Relaxed structures: P2/c GdTaO4(11-1) on I4/mmm Ca4Bi2O(001)

2 cells of GdTaO4(11-1) on 4 of Ca4Bi2O(001), with [101] along [1-10]; the film is strained by −0.3% and −4.3% in the plane and +2.2% along its normal. The learned potential PET-MAD placed the film on the substrate, for up to three pairs of terminations. DFT then relaxed up to 6 Å on each side of the interface, with the rest of the substrate held and the rest of the film rigid, and the same atoms of each slab alone.

The interface (24 Bi, 48 Ca, 24 Gd, 108 O and 24 Ta atoms), relaxed in r2SCAN+rVV10:
228
Lattice="4.7218 4.7218 0 -9.4436 9.4436 0 0 0 56" pbc="T T F"
Ca -0.003 4.722 6.896
Ca 4.719 4.722 6.896
Ca -4.724 9.444 6.896
Ca -0.003 9.444 6.896
Bi 2.355 2.361 7.039
Bi -2.367 7.083 7.039
Bi 2.355 7.083 7.039
Bi -2.367 11.805 7.039
Ca -0.001 2.36 9.422
Ca -2.363 4.721 9.421
O -0.001 4.72 9.357
Ca 2.358 4.721 9.421
O 4.721 4.72 9.357
Ca -4.722 7.082 9.422
Ca -0.001 7.082 9.422
Ca -7.085 9.443 9.421
O -4.723 9.442 9.357
Ca -2.363 9.443 9.421
O -0.001 9.442 9.357
Ca -4.722 11.803 9.422
Bi -2.361 2.361 11.74
Bi 2.361 2.361 11.74
Bi -7.083 7.083 11.74
Bi -2.361 7.083 11.74
Ca 0 0 12.112
Ca -4.722 4.722 12.112
Ca 0 4.722 12.112
Ca -4.722 9.444 12.112
Ca -2.361 2.361 14.97
Ca 2.361 2.361 14.97
Ca -7.083 7.083 14.97
Ca -2.361 7.083 14.97
Bi 0 0 15.341
Bi -4.722 4.722 15.341
Bi 0 4.722 15.341
Bi -4.722 9.444 15.341
O -2.361 2.361 17.657
Ca 0 2.361 17.657
O 2.361 2.361 17.657
Ca -2.361 4.722 17.657
Ca 2.361 4.722 17.657
O -7.083 7.083 17.657
Ca -4.722 7.083 17.657
O -2.361 7.083 17.657
Ca 0 7.083 17.657
Ca -7.083 9.444 17.657
Ca -2.361 9.444 17.657
Ca -4.722 11.805 17.657
Bi 0 0 19.974
Bi -4.722 4.722 19.974
Bi 0 4.722 19.974
Bi -4.722 9.444 19.974
Ca -2.361 2.361 20.345
Ca 2.361 2.361 20.345
Ca -7.083 7.083 20.345
Ca -2.361 7.083 20.345
Ca 0 0 23.203
Ca -4.722 4.722 23.203
Ca 0 4.722 23.203
Ca -4.722 9.444 23.203
Bi -2.361 2.361 23.574
Bi 2.361 2.361 23.574
Bi -7.083 7.083 23.574
Bi -2.361 7.083 23.574
O -0.023 9.436 25.65
O 0.007 0.021 25.923
Ca 0.017 2.406 25.862
Ca -2.371 4.737 25.867
O 0.05 4.748 25.92
Ca 2.39 4.772 25.89
Ca -4.751 7.013 25.862
Ca 0.016 7.124 25.889
Ca -7.104 9.406 25.876
O -4.754 9.382 25.927
Ca -2.37 9.403 25.887
Ca -4.723 11.783 25.913
Bi -2.317 2.489 28.183
Bi -2.367 7.007 28.187
Bi -6.994 11.788 28.232
Bi -2.505 11.713 28.278
Ca -0.011 0.234 28.525
Ca 0.061 4.799 28.537
Ca -4.836 9.281 28.477
Ca -0.133 9.535 28.933
O 0.571 1.15 30.671
O -4.875 8.785 30.738
O -1.141 8.618 30.825
O 2.788 3.901 31.027
O -0.149 4.788 31.039
O -4.352 6.073 31.01
O 1.804 6.57 31.169
Ta -7.143 11.326 31.425
Gd -1.972 6.417 31.479
O -7.207 7.381 31.614
Gd -1.02 2.772 31.665
Gd -3.248 10.023 31.721
O -5.22 11.28 31.651
O -2.744 4.328 31.918
Ta -5.36 7.436 31.923
Gd -4.417 13.402 31.93
Ta 1.544 5.001 32.003
Ta 0.119 8.941 32.219
O -7.301 9.894 32.65
O 1.174 2.96 32.659
O -0.302 7.207 32.772
O -3.442 7.872 32.815
O 3.512 5.454 32.947
O -1.133 10.23 32.913
O 1.258 5.361 33.947
O -5.683 7.887 33.894
O -1.22 3.168 34.103
O -3.604 10.251 34.059
O -4.29 12.875 34.131
O -2 5.822 34.164
O -4.112 4.26 34.48
Ta 3.191 5.886 34.824
Ta -3.826 8.265 34.761
O -6.49 11.404 34.818
Gd -7.245 9.308 34.929
Gd -0.213 6.889 35.01
Gd 1.074 3.292 35.059
Gd -1.284 10.473 35.13
O 0.28 1.206 35.249
Ta -2.325 4.367 35.21
O -2.02 8.358 35.22
Ta -4.692 11.432 35.249
O 2.824 4.439 35.933
O -4.193 6.807 35.893
O 2.036 7.104 35.937
O -4.945 9.462 35.947
O -0.42 4.788 36.121
O -2.781 11.871 36.121
O -2.636 4.801 37.166
O -4.997 11.884 37.166
O -0.415 7.203 37.342
O -7.497 9.564 37.342
O 1.209 2.781 37.385
O -1.152 9.864 37.385
O -0.969 1.246 38.055
Ta -0.713 5.201 38.052
O -3.33 8.329 38.055
Ta -3.074 12.283 38.052
Gd 2.96 3.912 38.231
Gd -4.123 6.273 38.231
Gd 1.889 7.342 38.305
Gd -5.194 9.703 38.305
Ta 0.842 1.329 38.483
O 1.098 5.285 38.482
O -5.984 7.646 38.482
Ta -1.519 8.412 38.483
O -1.084 3.752 39.153
O -1.815 6.411 39.191
O -3.445 10.835 39.153
O -4.175 13.494 39.191
O 0.404 8.81 39.371
O -6.678 11.171 39.371
O 0.549 1.74 40.416
O -1.811 8.823 40.416
O 2.771 4.143 40.591
O -4.312 6.504 40.591
O 2.034 6.803 40.634
O -5.049 9.164 40.634
O -0.144 5.268 41.304
O -7.227 7.629 41.304
Ta 0.112 9.222 41.301
Ta -6.971 11.583 41.301
Gd -0.937 3.212 41.48
Gd -3.298 10.295 41.48
Gd -2.008 6.642 41.554
Gd -4.369 13.725 41.554
O -2.799 4.585 41.731
Ta 1.667 5.351 41.732
Ta -5.416 7.712 41.732
O -5.16 11.668 41.731
O 1.371 3.351 42.44
O -5.712 5.712 42.44
O -0.26 7.774 42.402
O -7.342 10.135 42.402
O 3.59 5.75 42.62
O -3.493 8.111 42.62
O 1.374 5.762 43.665
O -5.709 8.123 43.665
O -1.126 3.443 43.84
O -3.487 10.525 43.84
O -1.863 6.103 43.883
O -4.224 13.186 43.883
Ta -1.407 1.459 44.548
O -4.056 4.584 44.54
Ta -3.768 8.542 44.548
O -6.417 11.667 44.54
Gd -0.113 7.22 44.687
Gd -7.195 9.581 44.687
Gd 1.156 3.625 44.797
Gd -5.927 5.986 44.797
O 0.395 1.52 44.962
Ta -2.25 4.657 44.987
O -1.966 8.603 44.962
Ta -4.61 11.74 44.987
O -2.502 2.658 45.694
O 2.913 4.755 45.677
O -4.17 7.116 45.677
O -4.863 9.741 45.694
O -0.353 5.097 45.883
O -7.436 7.458 45.883
O -2.617 5.053 46.901
O -4.978 12.136 46.901
O 1.234 3.125 46.979
O -0.207 7.532 46.958
O -7.29 9.893 46.958
O -1.126 10.208 46.979
Gd 3 4.194 47.938
Ta -0.644 5.479 47.863
Gd -4.083 6.555 47.938
Ta -7.727 7.84 47.863
O -0.914 1.563 47.999
Ta 1.031 1.58 48.026
Gd -2.709 2.921 47.953
O -3.275 8.646 47.999
Ta -1.33 8.663 48.026
Gd -5.07 10.004 47.953
O 1.172 5.632 48.404
O -5.91 7.993 48.404
O -1.762 6.745 48.778
O -8.845 9.106 48.778
O -1.093 4.046 48.874
O -3.454 11.128 48.874
O 0.028 9.27 49.139
O -7.055 11.631 49.139

The strained slab of P2/c GdTaO4(11-1) alone (24 Gd, 96 O and 24 Ta atoms), relaxed in r2SCAN+rVV10:
144
Lattice="4.7218 4.7218 0 -9.4436 9.4436 0 0 0 32" pbc="T T F"
O 0.891 1.279 6.727
O -1.469 8.362 6.727
O 2.052 6.433 6.962
O -5.031 8.794 6.962
O 2.731 3.756 7.061
O -4.352 6.117 7.061
O -0.185 4.877 7.46
O -2.546 11.96 7.46
O -2.838 4.191 7.814
Ta -0.056 8.928 7.805
Ta -7.139 11.289 7.805
O -5.199 11.274 7.814
Gd -1 2.828 7.863
Gd -2.032 6.303 7.9
Gd -3.361 9.911 7.863
Gd -4.393 13.386 7.9
Ta 1.629 5.018 8.004
Ta -5.454 7.379 8.004
O 1.214 2.981 8.9
O -0.258 7.401 8.868
O -7.34 9.761 8.868
O -1.147 10.063 8.901
O 3.574 5.435 8.967
O -3.509 7.796 8.967
O 1.322 5.415 9.986
O -5.761 7.776 9.986
O -1.249 3.123 10.165
O -1.949 5.734 10.172
O -3.61 10.206 10.165
O -4.31 12.816 10.172
O -4.14 4.288 10.911
Ta 3.201 5.858 10.882
Ta -3.881 8.219 10.882
O -6.501 11.371 10.911
Gd -0.194 6.891 11.08
Gd -7.277 9.252 11.08
Gd 1.069 3.3 11.189
Gd -1.292 10.383 11.189
O 0.289 1.194 11.322
Ta -2.34 4.327 11.338
O -2.072 8.277 11.322
Ta -4.701 11.41 11.338
O 2.833 4.429 12.018
O -4.249 6.789 12.018
O 2.096 7.079 12.039
O -4.987 9.44 12.039
O -0.421 4.768 12.224
O -2.782 11.851 12.224
O -2.636 4.781 13.269
O -4.997 11.864 13.269
O -0.415 7.183 13.444
O -7.498 9.544 13.444
O 1.209 2.761 13.487
O -1.152 9.844 13.487
O -0.969 1.226 14.157
Ta -0.713 5.18 14.154
O -3.33 8.309 14.157
Ta -3.074 12.263 14.154
Gd 2.959 3.892 14.334
Gd -4.123 6.253 14.334
Gd 1.889 7.321 14.407
Gd -5.194 9.682 14.407
Ta 0.842 1.309 14.585
O 1.098 5.265 14.584
O -5.985 7.625 14.584
Ta -1.519 8.391 14.585
O -1.085 3.732 15.255
O -1.815 6.391 15.293
O -3.446 10.815 15.255
O -4.176 13.474 15.293
O 0.404 8.79 15.473
O -6.679 11.151 15.473
O 0.549 1.72 16.518
O -1.812 8.803 16.518
O 2.771 4.122 16.693
O -4.312 6.483 16.693
O 2.034 6.783 16.736
O -5.049 9.144 16.736
O -0.145 5.248 17.406
O -7.228 7.609 17.406
Ta 0.111 9.202 17.404
Ta -6.972 11.563 17.404
Gd -0.938 3.192 17.583
Gd -3.299 10.275 17.583
Gd -2.008 6.622 17.656
Gd -4.369 13.704 17.656
O -2.799 4.565 17.833
Ta 1.667 5.331 17.835
Ta -5.416 7.691 17.835
O -5.16 11.647 17.833
O 1.371 3.33 18.543
O -0.26 7.754 18.505
O -7.343 10.115 18.505
O -0.99 10.413 18.543
O 3.589 5.729 18.722
O -3.493 8.09 18.722
O 1.374 5.742 19.767
O -5.709 8.103 19.767
O -1.127 3.423 19.942
O -3.488 10.505 19.942
O -1.864 6.083 19.985
O -4.225 13.166 19.985
O -4.056 4.564 20.642
O -6.417 11.647 20.642
Ta -1.407 1.439 20.65
Ta -3.768 8.522 20.65
Gd -0.113 7.199 20.789
Gd -7.196 9.56 20.789
Gd 1.155 3.605 20.899
Gd -5.927 5.966 20.899
O 0.394 1.5 21.065
Ta -2.25 4.637 21.089
O -1.966 8.583 21.065
Ta -4.611 11.72 21.089
O -2.503 2.638 21.796
O 2.912 4.735 21.78
O -4.17 7.096 21.78
O -4.864 9.721 21.796
O -0.354 5.077 21.986
O -7.436 7.438 21.986
O -2.617 5.033 23.003
O -4.978 12.116 23.003
O 1.234 3.105 23.081
O -0.207 7.512 23.06
O -7.29 9.873 23.06
O -1.127 10.188 23.081
Gd 2.999 4.174 24.04
Ta -0.644 5.459 23.965
Gd -4.083 6.535 24.04
Ta -7.727 7.82 23.965
O -0.915 1.543 24.101
Ta 1.031 1.56 24.128
Gd -2.709 2.901 24.056
O -3.275 8.626 24.101
Ta -1.33 8.643 24.128
Gd -5.07 9.984 24.056
O 1.172 5.612 24.507
O -5.911 7.973 24.507
O -1.763 6.725 24.88
O -8.845 9.086 24.88
O -1.093 4.025 24.976
O -3.454 11.108 24.976
O 0.027 9.25 25.241
O -7.056 11.611 25.241
